Relaxed surfaces of Cr2Mg3F12 (P21212)

Miller indices refer to the conventional cell with roughly a = 5.0 Å, b = 4.6 Å, c = 16.2 Å. A slab's termination, or an adsorbate's site, needn't be the most stable one. Unless it was free, the lattice is the bulk crystal's, which may come from another functional.

A (013) slab with CO added as an adsorbate (1 C, 12 Cr, 72 F, 18 Mg and 1 O atoms), relaxed in r2SCAN with the first 74 atoms held:
104
Lattice="5.0259 0 0 0 21.5311 0 0 0 25.9041" pbc="T T F"
F 0.154 8.886 6.018
F 4.361 12.362 5.987
F 3.358 2.747 7.007
F 1.627 13.488 6.986
F 3.57 17.153 7.019
F 1.572 20.722 6.991
Cr 0.044 12.666 7.561
F 4.209 0.141 7.72
F 0.905 3.62 7.674
Cr 4.954 9.163 7.732
F 0.727 10.87 7.697
F 4.283 14.493 7.702
Mg 0.044 16.272 7.732
F 0.932 18.068 7.724
Mg 0.089 19.83 7.729
Mg 4.938 1.953 7.799
F 3.884 7.521 7.826
F 1.487 8.381 8.449
F 3.126 5.035 8.534
F 3.529 12.204 8.541
F 1.755 15.742 8.515
F 1.675 1.429 8.577
Cr 2.484 3.218 8.611
Mg 2.575 13.916 8.64
F 3.412 19.372 8.55
Mg 2.511 21.16 8.619
Mg 2.614 17.567 8.666
Cr 2.46 6.776 8.826
F 4.025 2.487 9.406
F 0.886 13.146 9.379
F 4.294 9.506 9.532
F 4.263 16.748 9.466
F 0.881 20.331 9.453
F 0.854 6.058 9.59
F 1.745 3.553 10.375
F 3.41 6.977 10.439
F 3.42 14.189 10.445
F 3.347 21.404 10.425
F 1.758 17.788 10.472
F 1.597 10.538 10.573
Mg 0.072 13.383 11.136
Cr 0.016 9.802 11.242
Mg 0.087 16.973 11.2
Mg 0.022 20.594 11.196
F 0.951 0.796 11.277
F 4.071 4.592 11.3
Cr 4.998 6.279 11.309
F 0.725 8.023 11.286
F 4.263 11.594 11.302
F 0.92 15.198 11.273
F 4.251 18.803 11.316
F 3.238 2.107 12.117
Cr 2.485 3.85 12.094
F 1.558 5.537 12.102
F 3.464 9.333 12.126
F 1.738 12.857 12.087
F 3.433 16.463 12.13
F 1.75 20.067 12.101
Cr 2.528 0.327 12.161
Mg 2.535 11.067 12.207
Mg 2.6 14.688 12.203
Mg 2.585 18.278 12.267
F 4.11 21.123 12.829
F 4.271 13.873 12.93
F 0.897 3.152 12.964
F 4.258 6.576 13.028
F 0.834 10.256 12.977
F 0.907 17.471 12.958
F 3.367 4.072 13.813
F 1.781 0.624 13.871
F 1.75 14.913 13.937
F 1.512 7.642 13.996
F 3.394 11.33 13.95
F 3.399 18.515 14.024
Cr 4.972 3.335 14.55
Mg 0.104 14.099 14.738
F 4.023 1.744 14.807
Cr 4.998 6.908 14.792
F 4.193 8.699 14.828
Mg 5.024 10.504 14.784
Mg 0.081 17.754 14.769
F 0.596 5.081 14.86
F 0.899 12.291 14.855
F 4.276 15.926 14.888
F 1.017 19.473 14.876
F 1.375 2.643 15.554
Mg 2.425 8.179 15.602
Cr 2.423 0.968 15.686
F 3.418 6.511 15.729
F 1.696 9.99 15.683
Mg 2.603 11.837 15.673
F 3.449 13.598 15.678
Mg 2.562 15.399 15.668
F 1.791 17.181 15.708
F 3.293 20.82 15.693
Cr 2.596 19.011 15.823
F 0.849 7.376 16.395
F 4.083 10.94 16.412
F 1.064 14.513 16.384
F 4.178 18.183 16.426
C 0.915 0.193 16.928
F 3.078 1.568 17.234
F 1.921 19.368 17.43
O 0.203 21.502 17.759

A (013) slab with CO added as an adsorbate (1 C, 12 Cr, 72 F, 18 Mg and 1 O atoms, net moment 0.1 μB), relaxed in r2SCAN with the first 74 atoms held:
104
Lattice="5.0259 0 0 0 21.5311 0 0 0 25.9041" pbc="T T F"
F 0.154 8.886 6.018
F 4.361 12.362 5.987
F 3.358 2.747 7.007
F 1.627 13.488 6.986
F 3.57 17.153 7.019
F 1.572 20.722 6.991
Cr 0.044 12.666 7.561
F 4.209 0.141 7.72
F 0.905 3.62 7.674
Cr 4.954 9.163 7.732
F 0.727 10.87 7.697
F 4.283 14.493 7.702
Mg 0.044 16.272 7.732
F 0.932 18.068 7.724
Mg 0.089 19.83 7.729
Mg 4.938 1.953 7.799
F 3.884 7.521 7.826
F 1.487 8.381 8.449
F 3.126 5.035 8.534
F 3.529 12.204 8.541
F 1.755 15.742 8.515
F 1.675 1.429 8.577
Cr 2.484 3.218 8.611
Mg 2.575 13.916 8.64
F 3.412 19.372 8.55
Mg 2.511 21.16 8.619
Mg 2.614 17.567 8.666
Cr 2.46 6.776 8.826
F 4.025 2.487 9.406
F 0.886 13.146 9.379
F 4.294 9.506 9.532
F 4.263 16.748 9.466
F 0.881 20.331 9.453
F 0.854 6.058 9.59
F 1.745 3.553 10.375
F 3.41 6.977 10.439
F 3.42 14.189 10.445
F 3.347 21.404 10.425
F 1.758 17.788 10.472
F 1.597 10.538 10.573
Mg 0.072 13.383 11.136
Cr 0.016 9.802 11.242
Mg 0.087 16.973 11.2
Mg 0.022 20.594 11.196
F 0.951 0.796 11.277
F 4.071 4.592 11.3
Cr 4.998 6.279 11.309
F 0.725 8.023 11.286
F 4.263 11.594 11.302
F 0.92 15.198 11.273
F 4.251 18.803 11.316
F 3.238 2.107 12.117
Cr 2.485 3.85 12.094
F 1.558 5.537 12.102
F 3.464 9.333 12.126
F 1.738 12.857 12.087
F 3.433 16.463 12.13
F 1.75 20.067 12.101
Cr 2.528 0.327 12.161
Mg 2.535 11.067 12.207
Mg 2.6 14.688 12.203
Mg 2.585 18.278 12.267
F 4.11 21.123 12.829
F 4.271 13.873 12.93
F 0.897 3.152 12.964
F 4.258 6.576 13.028
F 0.834 10.256 12.977
F 0.907 17.471 12.958
F 3.367 4.072 13.813
F 1.781 0.624 13.871
F 1.75 14.913 13.937
F 1.512 7.642 13.996
F 3.394 11.33 13.95
F 3.399 18.515 14.024
Cr 4.971 3.377 14.624
Mg 0.107 14.103 14.734
F 0.681 5.126 14.777
Cr 5.006 6.914 14.771
F 4.192 8.694 14.836
Mg 5.022 10.51 14.777
Mg 0.067 17.757 14.768
F 4.064 1.72 14.865
F 0.897 12.285 14.854
F 4.276 15.915 14.884
F 1.018 19.463 14.886
F 1.511 2.706 15.511
Cr 2.368 0.916 15.602
Mg 2.429 8.181 15.595
F 3.433 6.492 15.737
F 1.689 9.981 15.684
Mg 2.603 11.842 15.67
F 3.457 13.591 15.68
Mg 2.565 15.395 15.668
F 1.774 17.16 15.691
F 3.251 20.809 15.758
Cr 2.565 18.985 15.868
F 0.864 7.348 16.392
F 4.073 10.923 16.41
F 1.074 14.49 16.384
F 4.153 18.142 16.427
C 4.112 3.829 16.533
F 1.206 0.55 16.856
F 1.895 19.208 17.48
O 3.709 4.024 17.558

A (013) slab with CO added as an adsorbate (1 C, 12 Cr, 72 F, 18 Mg and 1 O atoms, net moment 0.1 μB), relaxed in r2SCAN with the first 74 atoms held:
104
Lattice="5.0259 0 0 0 21.5311 0 0 0 25.9041" pbc="T T F"
F 0.154 8.886 6.018
F 4.361 12.362 5.987
F 3.358 2.747 7.007
F 1.627 13.488 6.986
F 3.57 17.153 7.019
F 1.572 20.722 6.991
Cr 0.044 12.666 7.561
F 4.209 0.141 7.72
F 0.905 3.62 7.674
Cr 4.954 9.163 7.732
F 0.727 10.87 7.697
F 4.283 14.493 7.702
Mg 0.044 16.272 7.732
F 0.932 18.068 7.724
Mg 0.089 19.83 7.729
Mg 4.938 1.953 7.799
F 3.884 7.521 7.826
F 1.487 8.381 8.449
F 3.126 5.035 8.534
F 3.529 12.204 8.541
F 1.755 15.742 8.515
F 1.675 1.429 8.577
Cr 2.484 3.218 8.611
Mg 2.575 13.916 8.64
F 3.412 19.372 8.55
Mg 2.511 21.16 8.619
Mg 2.614 17.567 8.666
Cr 2.46 6.776 8.826
F 4.025 2.487 9.406
F 0.886 13.146 9.379
F 4.294 9.506 9.532
F 4.263 16.748 9.466
F 0.881 20.331 9.453
F 0.854 6.058 9.59
F 1.745 3.553 10.375
F 3.41 6.977 10.439
F 3.42 14.189 10.445
F 3.347 21.404 10.425
F 1.758 17.788 10.472
F 1.597 10.538 10.573
Mg 0.072 13.383 11.136
Cr 0.016 9.802 11.242
Mg 0.087 16.973 11.2
Mg 0.022 20.594 11.196
F 0.951 0.796 11.277
F 4.071 4.592 11.3
Cr 4.998 6.279 11.309
F 0.725 8.023 11.286
F 4.263 11.594 11.302
F 0.92 15.198 11.273
F 4.251 18.803 11.316
F 3.238 2.107 12.117
Cr 2.485 3.85 12.094
F 1.558 5.537 12.102
F 3.464 9.333 12.126
F 1.738 12.857 12.087
F 3.433 16.463 12.13
F 1.75 20.067 12.101
Cr 2.528 0.327 12.161
Mg 2.535 11.067 12.207
Mg 2.6 14.688 12.203
Mg 2.585 18.278 12.267
F 4.11 21.123 12.829
F 4.271 13.873 12.93
F 0.897 3.152 12.964
F 4.258 6.576 13.028
F 0.834 10.256 12.977
F 0.907 17.471 12.958
F 3.367 4.072 13.813
F 1.781 0.624 13.871
F 1.75 14.913 13.937
F 1.512 7.642 13.996
F 3.394 11.33 13.95
F 3.399 18.515 14.024
Cr 4.99 3.381 14.594
Mg 0.103 14.104 14.736
F 4.084 1.706 14.792
F 0.673 5.116 14.789
Cr 5.003 6.918 14.778
F 4.194 8.701 14.83
Mg 5.023 10.512 14.779
Mg 0.065 17.759 14.769
F 0.897 12.292 14.854
F 4.271 15.924 14.887
F 1.011 19.473 14.861
F 1.438 2.634 15.529
Cr 2.533 0.984 15.608
Mg 2.427 8.189 15.597
F 3.424 6.517 15.734
F 1.691 9.991 15.684
Mg 2.603 11.844 15.671
F 3.45 13.6 15.679
Mg 2.559 15.403 15.669
F 1.77 17.177 15.706
F 3.279 20.809 15.688
Cr 2.564 19.004 15.839
F 0.857 7.363 16.391
F 4.077 10.933 16.409
F 1.065 14.506 16.383
F 4.145 18.167 16.426
O 4.119 3.799 16.508
F 2.869 1.363 17.3
F 1.859 19.351 17.419
C 3.579 4.057 17.472

A (013) slab with CO added as an adsorbate (1 C, 12 Cr, 72 F, 18 Mg and 1 O atoms), relaxed in r2SCAN with the first 74 atoms held:
104
Lattice="5.0259 0 0 0 21.5311 0 0 0 25.9041" pbc="T T F"
F 0.154 8.886 6.018
F 4.361 12.362 5.987
F 3.358 2.747 7.007
F 1.627 13.488 6.986
F 3.57 17.153 7.019
F 1.572 20.722 6.991
Cr 0.044 12.666 7.561
F 4.209 0.141 7.72
F 0.905 3.62 7.674
Cr 4.954 9.163 7.732
F 0.727 10.87 7.697
F 4.283 14.493 7.702
Mg 0.044 16.272 7.732
F 0.932 18.068 7.724
Mg 0.089 19.83 7.729
Mg 4.938 1.953 7.799
F 3.884 7.521 7.826
F 1.487 8.381 8.449
F 3.126 5.035 8.534
F 3.529 12.204 8.541
F 1.755 15.742 8.515
F 1.675 1.429 8.577
Cr 2.484 3.218 8.611
Mg 2.575 13.916 8.64
F 3.412 19.372 8.55
Mg 2.511 21.16 8.619
Mg 2.614 17.567 8.666
Cr 2.46 6.776 8.826
F 4.025 2.487 9.406
F 0.886 13.146 9.379
F 4.294 9.506 9.532
F 4.263 16.748 9.466
F 0.881 20.331 9.453
F 0.854 6.058 9.59
F 1.745 3.553 10.375
F 3.41 6.977 10.439
F 3.42 14.189 10.445
F 3.347 21.404 10.425
F 1.758 17.788 10.472
F 1.597 10.538 10.573
Mg 0.072 13.383 11.136
Cr 0.016 9.802 11.242
Mg 0.087 16.973 11.2
Mg 0.022 20.594 11.196
F 0.951 0.796 11.277
F 4.071 4.592 11.3
Cr 4.998 6.279 11.309
F 0.725 8.023 11.286
F 4.263 11.594 11.302
F 0.92 15.198 11.273
F 4.251 18.803 11.316
F 3.238 2.107 12.117
Cr 2.485 3.85 12.094
F 1.558 5.537 12.102
F 3.464 9.333 12.126
F 1.738 12.857 12.087
F 3.433 16.463 12.13
F 1.75 20.067 12.101
Cr 2.528 0.327 12.161
Mg 2.535 11.067 12.207
Mg 2.6 14.688 12.203
Mg 2.585 18.278 12.267
F 4.11 21.123 12.829
F 4.271 13.873 12.93
F 0.897 3.152 12.964
F 4.258 6.576 13.028
F 0.834 10.256 12.977
F 0.907 17.471 12.958
F 3.367 4.072 13.813
F 1.781 0.624 13.871
F 1.75 14.913 13.937
F 1.512 7.642 13.996
F 3.394 11.33 13.95
F 3.399 18.515 14.024
Cr 4.975 3.352 14.571
Mg 0.1 14.108 14.725
Cr 4.998 6.914 14.792
F 4.19 8.7 14.824
Mg 5.02 10.508 14.784
Mg 0.058 17.736 14.75
F 0.61 5.091 14.866
F 0.891 12.289 14.858
F 4.26 15.921 14.85
F 1.003 19.461 14.866
F 4.001 1.751 14.951
F 1.368 2.611 15.571
Mg 2.426 8.182 15.601
Cr 2.441 0.964 15.669
F 3.419 6.513 15.73
F 1.688 9.986 15.682
Mg 2.598 11.831 15.665
F 3.442 13.575 15.663
Mg 2.573 15.389 15.736
F 1.756 17.172 15.68
F 3.231 20.791 15.716
Cr 2.549 18.984 15.834
F 0.847 7.38 16.395
F 4.07 10.924 16.414
F 1.021 14.513 16.391
F 4.142 18.168 16.418
F 2.675 1.259 17.381
F 1.853 19.255 17.429
C 3.602 15.843 17.823
O 4.136 16.056 18.784

A (013) slab (12 Cr, 72 F and 18 Mg atoms), relaxed in r2SCAN with the first 74 atoms held:
102
Lattice="5.0259 0 0 0 21.5311 0 0 0 25.9041" pbc="T T F"
F 0.154 8.886 6.018
F 4.361 12.362 5.987
F 3.358 2.747 7.007
F 1.627 13.488 6.986
F 3.57 17.153 7.019
F 1.572 20.722 6.991
Cr 0.044 12.666 7.561
F 4.209 0.141 7.72
F 0.905 3.62 7.674
Cr 4.954 9.163 7.732
F 0.727 10.87 7.697
F 4.283 14.493 7.702
Mg 0.044 16.272 7.732
F 0.932 18.068 7.724
Mg 0.089 19.83 7.729
Mg 4.938 1.953 7.799
F 3.884 7.521 7.826
F 1.487 8.381 8.449
F 3.126 5.035 8.534
F 3.529 12.204 8.541
F 1.755 15.742 8.515
F 1.675 1.429 8.577
Cr 2.484 3.218 8.611
Mg 2.575 13.916 8.64
F 3.412 19.372 8.55
Mg 2.511 21.16 8.619
Mg 2.614 17.567 8.666
Cr 2.46 6.776 8.826
F 4.025 2.487 9.406
F 0.886 13.146 9.379
F 4.294 9.506 9.532
F 4.263 16.748 9.466
F 0.881 20.331 9.453
F 0.854 6.058 9.59
F 1.745 3.553 10.375
F 3.41 6.977 10.439
F 3.42 14.189 10.445
F 3.347 21.404 10.425
F 1.758 17.788 10.472
F 1.597 10.538 10.573
Mg 0.072 13.383 11.136
Cr 0.016 9.802 11.242
Mg 0.087 16.973 11.2
Mg 0.022 20.594 11.196
F 0.951 0.796 11.277
F 4.071 4.592 11.3
Cr 4.998 6.279 11.309
F 0.725 8.023 11.286
F 4.263 11.594 11.302
F 0.92 15.198 11.273
F 4.251 18.803 11.316
F 3.238 2.107 12.117
Cr 2.485 3.85 12.094
F 1.558 5.537 12.102
F 3.464 9.333 12.126
F 1.738 12.857 12.087
F 3.433 16.463 12.13
F 1.75 20.067 12.101
Cr 2.528 0.327 12.161
Mg 2.535 11.067 12.207
Mg 2.6 14.688 12.203
Mg 2.585 18.278 12.267
F 4.11 21.123 12.829
F 4.271 13.873 12.93
F 0.897 3.152 12.964
F 4.258 6.576 13.028
F 0.834 10.256 12.977
F 0.907 17.471 12.958
F 3.367 4.072 13.813
F 1.781 0.624 13.871
F 1.75 14.913 13.937
F 1.512 7.642 13.996
F 3.394 11.33 13.95
F 3.399 18.515 14.024
Cr 4.975 3.354 14.572
Mg 0.102 14.097 14.737
Cr 4.997 6.914 14.792
F 4.19 8.701 14.826
Mg 5.023 10.505 14.784
Mg 0.064 17.749 14.765
F 4.005 1.75 14.947
F 0.611 5.092 14.868
F 0.898 12.289 14.852
F 4.27 15.921 14.888
F 1.014 19.463 14.864
F 1.373 2.611 15.57
Mg 2.425 8.18 15.603
Cr 2.445 0.965 15.668
F 3.418 6.513 15.729
F 1.695 9.991 15.683
Mg 2.602 11.836 15.673
F 3.447 13.595 15.678
Mg 2.559 15.393 15.671
F 1.771 17.17 15.7
F 3.246 20.796 15.704
Cr 2.56 18.997 15.841
F 0.847 7.383 16.395
F 4.082 10.939 16.411
F 1.061 14.507 16.384
F 4.142 18.171 16.42
F 2.679 1.256 17.378
F 1.852 19.307 17.418
